Relaxed structures from a DFT study of an ordered monolayer of the thiol C12H26S (R-SH → RS* + H*, R = dodecyl, H* on a surface anion) on bare rutile SnO2(110)

They can include metastable forms, forms that only their symmetry keeps from distorting, and reference structures, such as a clean host or a free molecule. Many lattices were held, and may come from another functional. Learned potentials proposed many of the starting structures, and made any amorphous part.

A slab (48 O and 24 Sn atoms), relaxed in rev-vdW-DF2 with the first 36 atoms held:
72
Lattice="-9.0874 1.8329 0 1.2239 -7.3316 0 0 0 48" pbc="T T F"
O -0.701 -4.583 1
O -7.167 -0.917 1
O -4.546 0.916 1
Sn -2.011 -5.499 2.164
Sn 0.61 -3.666 2.164
Sn -5.856 0 2.164
O -5.841 -5.604 2.286
O -3.22 -3.771 2.286
O -7.269 -3.562 2.285
O -0.599 -1.938 2.286
O -4.648 -1.729 2.285
O -2.027 0.104 2.285
Sn -5.245 -3.666 2.57
Sn -2.623 -1.833 2.57
Sn -0.002 0 2.57
O -0.701 -4.583 3.616
O -7.167 -0.917 3.616
O -4.546 0.916 3.616
O -5.245 -3.666 4.556
O -2.624 -1.833 4.556
O -0.003 0 4.556
Sn -0.701 -4.582 5.634
Sn -7.167 -0.917 5.634
Sn -4.546 0.916 5.634
O -1.258 -6.576 5.745
O -2.765 -4.422 5.744
O -7.725 -2.91 5.745
O -0.144 -2.589 5.744
O -5.103 -1.077 5.745
O -6.61 1.077 5.744
Sn -6.555 -4.582 5.898
Sn -3.934 -2.749 5.898
Sn -1.313 -0.916 5.898
O -5.245 -3.666 7.166
O -2.623 -1.833 7.166
O -0.002 0 7.166
O -3.334 -6.4 7.744
O -0.712 -4.567 7.744
O -7.179 -0.901 7.744
Sn -2.017 -5.493 9.028
Sn 0.605 -3.66 9.028
Sn -5.862 0.006 9.028
O -5.807 -5.653 9.205
O -3.186 -3.82 9.204
O -7.312 -3.501 9.157
O -0.565 -1.987 9.205
O -4.691 -1.668 9.156
O -2.07 0.165 9.156
Sn 1.214 -7.322 9.296
Sn -5.252 -3.656 9.296
Sn -2.631 -1.823 9.296
O -0.69 -4.599 10.392
O -7.156 -0.934 10.391
O -4.536 0.899 10.392
O 1.188 -7.285 11.345
O -5.278 -3.619 11.345
O -2.657 -1.787 11.345
Sn -3.328 -6.41 12.398
Sn -0.706 -4.578 12.398
Sn -7.173 -0.912 12.397
O -2.739 -4.46 12.647
O -0.118 -2.628 12.649
O -6.585 1.038 12.648
O -1.308 -6.509 12.764
Sn -6.563 -4.573 12.818
O -7.773 -2.844 12.761
Sn -3.942 -2.74 12.819
O -5.152 -1.01 12.763
Sn -1.321 -0.907 12.819
O -5.23 -3.689 14.013
O -2.609 -1.856 14.014
O -9.076 1.811 14.013

A slab (12 C, 26 H, 32 O, 1 S and 16 Sn atoms), relaxed in rev-vdW-DF2 with the first 24 atoms held:
87
Lattice="-6.4663 3.6658 0 -5.2423 -3.6658 0 0 0 48" pbc="T T F"
O -7.167 -0.917 1
O -4.546 0.916 1
Sn -5.856 0 2.164
Sn -3.235 1.833 2.164
O -4.648 -1.729 2.285
O -9.686 -0.105 2.286
O -2.027 0.104 2.285
O -7.065 1.728 2.286
Sn -2.623 -1.833 2.57
Sn -0.002 0 2.57
O -7.167 -0.917 3.616
O -4.546 0.916 3.616
O -2.624 -1.833 4.556
O -0.003 0 4.556
Sn -7.167 -0.917 5.634
Sn -4.546 0.916 5.634
O -5.103 -1.077 5.745
O -9.231 -0.756 5.744
O -2.482 0.756 5.745
O -6.61 1.077 5.744
Sn -3.934 -2.749 5.898
Sn -1.313 -0.916 5.898
O -2.623 -1.833 7.166
O -0.002 0 7.166
O -7.151 -0.935 7.764
O -4.522 0.883 7.763
Sn -8.448 -1.835 9.075
O -9.645 -0.169 9.147
Sn -5.861 -0.028 9.081
O -7.016 1.667 9.147
O -4.674 -1.7 9.228
O -2.043 0.141 9.231
Sn -9.073 1.812 9.247
Sn -6.452 3.643 9.282
O -4.558 0.942 10.362
O -7.179 -0.901 10.503
O -9.007 1.722 11.279
O -6.413 3.581 11.363
Sn -4.504 0.864 12.341
O -5.046 -1.087 12.478
O -2.495 0.707 12.553
O -9.235 -0.872 12.725
Sn -7.136 -0.946 12.669
Sn -10.33 0.889 12.691
O -6.493 1.048 12.731
Sn -7.778 2.676 12.695
O -5.257 -3.644 14.023
O -9.057 1.784 13.962
H -5.761 -2.935 14.559
H -5.005 0.129 14.82
S -6.936 -1.331 15.137
H -4.771 2.534 15.641
C -5.646 -0.141 15.68
H -7.03 1.522 15.733
H -4.986 -0.7 16.362
C -6.22 1.097 16.353
H -9.682 1.222 16.573
C -5.142 2.15 16.61
H -0.118 0.046 17.03
H -4.269 1.686 17.106
H -6.69 0.791 17.306
C -10.884 -0.347 17.458
H -2.761 -0.175 17.573
C -9.865 0.786 17.576
H -8.892 0.369 17.899
H -4.843 -1.432 18.301
H -5.902 2.948 18.471
C -3.825 -1.786 18.555
H -7.45 -1.568 18.588
C -2.867 -0.596 18.594
H -1.857 -0.948 18.876
H -4.312 0.869 19.265
H -3.915 -2.219 19.572
C -7.581 -1.979 19.61
C -3.307 0.507 19.555
H -6.926 0.717 19.572
H -6.582 -2.342 19.92
H -9.027 -0.497 20.245
C -8.027 -0.861 20.553
H -3.423 0.084 20.572
C -7.049 0.313 20.595
H -6.052 -0.06 20.892
H -8.467 1.834 21.26
C -7.478 1.436 21.538
H -6.762 2.275 21.52
H -8.153 -1.271 21.574
H -7.545 1.076 22.578

A slab (12 C, 26 H, 32 O, 1 S and 16 Sn atoms), relaxed in rev-vdW-DF2 with the first 24 atoms held:
87
Lattice="5.2423 3.6658 0 -3.8451 5.4987 0 0 0 48" pbc="T T F"
O 0.697 4.582 1
O 3.318 6.415 1
Sn -0.614 3.666 2.164
Sn 2.007 5.498 2.164
O 0.594 1.937 2.285
O 3.216 3.77 2.285
O -1.823 5.394 2.286
O 0.799 7.226 2.286
Sn 2.619 1.833 2.57
Sn 5.24 3.666 2.57
O 0.697 4.582 3.616
O 3.318 6.415 3.616
O 2.619 1.833 4.556
O 5.24 3.666 4.556
Sn 0.696 4.582 5.634
Sn 3.317 6.415 5.634
O 0.139 2.589 5.745
O 2.76 4.421 5.745
O -1.367 4.743 5.744
O 1.254 6.576 5.744
Sn 1.308 0.917 5.898
Sn 3.93 2.749 5.898
O 2.619 1.833 7.166
O 5.24 3.666 7.166
O 0.714 4.559 7.765
O 3.337 6.385 7.761
Sn -0.625 3.643 9.075
O -1.793 5.329 9.142
Sn 2.033 5.499 9.08
O 0.85 7.177 9.149
O 0.567 1.973 9.233
O 3.193 3.808 9.233
Sn -1.21 7.309 9.24
Sn 1.405 9.151 9.29
O 0.664 4.623 10.365
O -1.935 2.768 10.493
O -1.147 7.214 11.269
O -3.784 5.419 11.378
Sn 0.707 4.561 12.349
O 0.19 2.603 12.515
O 2.729 4.376 12.458
Sn 3.346 6.363 12.649
O -1.294 4.7 12.728
Sn -2.463 6.412 12.703
O 1.264 6.49 12.735
Sn 0.067 8.189 12.684
O 2.596 1.888 13.968
O 1.402 9.156 14.019
H -0.478 0.703 14.574
H 1.69 4.643 14.971
S -1.561 2.385 15.117
H 0.933 7.077 15.466
C 2.126 5.3 15.747
H -0.66 5.191 15.834
C 1.131 6.333 16.254
H 2.49 1.999 16.478
H 2.441 4.62 16.557
C -0.188 5.702 16.695
H -2.968 5.614 16.858
H 1.59 6.885 17.095
C -1.162 6.735 17.256
H 0.124 2.39 17.511
H 0.002 4.918 17.453
C -2.486 6.127 17.712
H 3.866 4.107 18.102
H -0.689 7.259 18.11
C 0.399 1.661 18.297
H -2.289 5.343 18.469
H 3.182 6.499 18.666
C 4.374 4.708 18.882
H 0.915 2.24 19.086
H 1.611 4.58 19.122
C 3.403 5.743 19.446
H 4.652 3.99 19.679
H 0.923 6.942 19.727
C 2.094 5.138 19.948
H -0.67 5.032 20.071
H -1.346 2.629 20.269
C 1.111 6.17 20.498
H 2.431 1.87 20.72
H 2.314 4.387 20.732
C -0.221 5.558 20.933
H 1.573 6.702 21.353
C -1.208 6.591 21.474
H -0.033 4.783 21.699
H -2.17 6.131 21.752
H -0.805 7.096 22.367

A slab (12 C, 26 H, 32 O, 1 S and 16 Sn atoms), relaxed in rev-vdW-DF2 with the first 24 atoms held:
87
Lattice="-6.4663 3.6658 0 -5.2423 -3.6658 0 0 0 48" pbc="T T F"
O -7.167 -0.917 1
O -4.546 0.916 1
Sn -5.856 0 2.164
Sn -3.235 1.833 2.164
O -4.648 -1.729 2.285
O -9.686 -0.105 2.286
O -2.027 0.104 2.285
O -7.065 1.728 2.286
Sn -2.623 -1.833 2.57
Sn -0.002 0 2.57
O -7.167 -0.917 3.616
O -4.546 0.916 3.616
O -2.624 -1.833 4.556
O -0.003 0 4.556
Sn -7.167 -0.917 5.634
Sn -4.546 0.916 5.634
O -5.103 -1.077 5.745
O -9.231 -0.756 5.744
O -2.482 0.756 5.745
O -6.61 1.077 5.744
Sn -3.934 -2.749 5.898
Sn -1.313 -0.916 5.898
O -2.623 -1.833 7.166
O -0.002 0 7.166
O -7.157 -0.929 7.764
O -4.526 0.889 7.763
Sn -8.45 -1.832 9.077
Sn -5.865 -0.023 9.079
O -4.679 -1.696 9.219
O -9.647 -0.166 9.152
O -2.045 0.144 9.222
O -7.021 1.672 9.154
Sn -9.079 1.817 9.246
Sn -6.455 3.648 9.282
O -4.559 0.939 10.361
O -7.177 -0.901 10.506
O -9.03 1.735 11.278
O -6.423 3.602 11.363
Sn -4.513 0.878 12.34
O -5.049 -1.065 12.543
O -2.504 0.718 12.533
O -9.248 -0.862 12.734
Sn -7.142 -0.935 12.672
Sn -10.343 0.898 12.698
O -6.51 1.059 12.692
Sn -7.794 2.685 12.688
O -5.283 -3.634 14.02
O -9.062 1.789 13.965
H -5.817 -2.952 14.559
H -5.633 1.558 15.006
S -7.029 -1.356 15.139
H -4.681 -0.698 15.376
C -5.625 -0.427 15.882
H -9.842 -0.077 15.991
C -5.81 1.083 15.987
H -6.86 1.318 16.236
H -3.831 1.358 16.829
H -5.573 -0.872 16.893
H -2.526 -1.573 16.988
C -10.127 -0.431 16.999
C -4.863 1.705 17.018
H -11.162 -0.074 17.174
H -8.152 -0.148 17.821
C -9.184 0.2 18.022
H -1.599 0.621 18.036
H -5.133 1.337 18.027
C -9.217 1.73 18.011
H -3.78 -1.594 18.237
H -7.217 2.034 18.782
H -9.432 -0.165 19.039
C -1.834 0.224 19.045
C -8.249 2.361 19.012
H -5.989 -0.871 19.157
H -2.868 0.552 19.264
H -5.086 -3.141 19.841
H -8.467 1.97 20.026
C -6.123 -2.831 20.074
C -6.189 -1.305 20.157
H -5.06 1.288 20.3
H -7.22 -0.994 20.416
H -4.179 -1.015 20.895
H -1.106 0.41 21.072
C -5.207 -0.712 21.169
C -5.285 0.812 21.269
H -6.294 1.14 21.568
H -4.569 1.207 22.007
H -5.401 -1.158 22.161
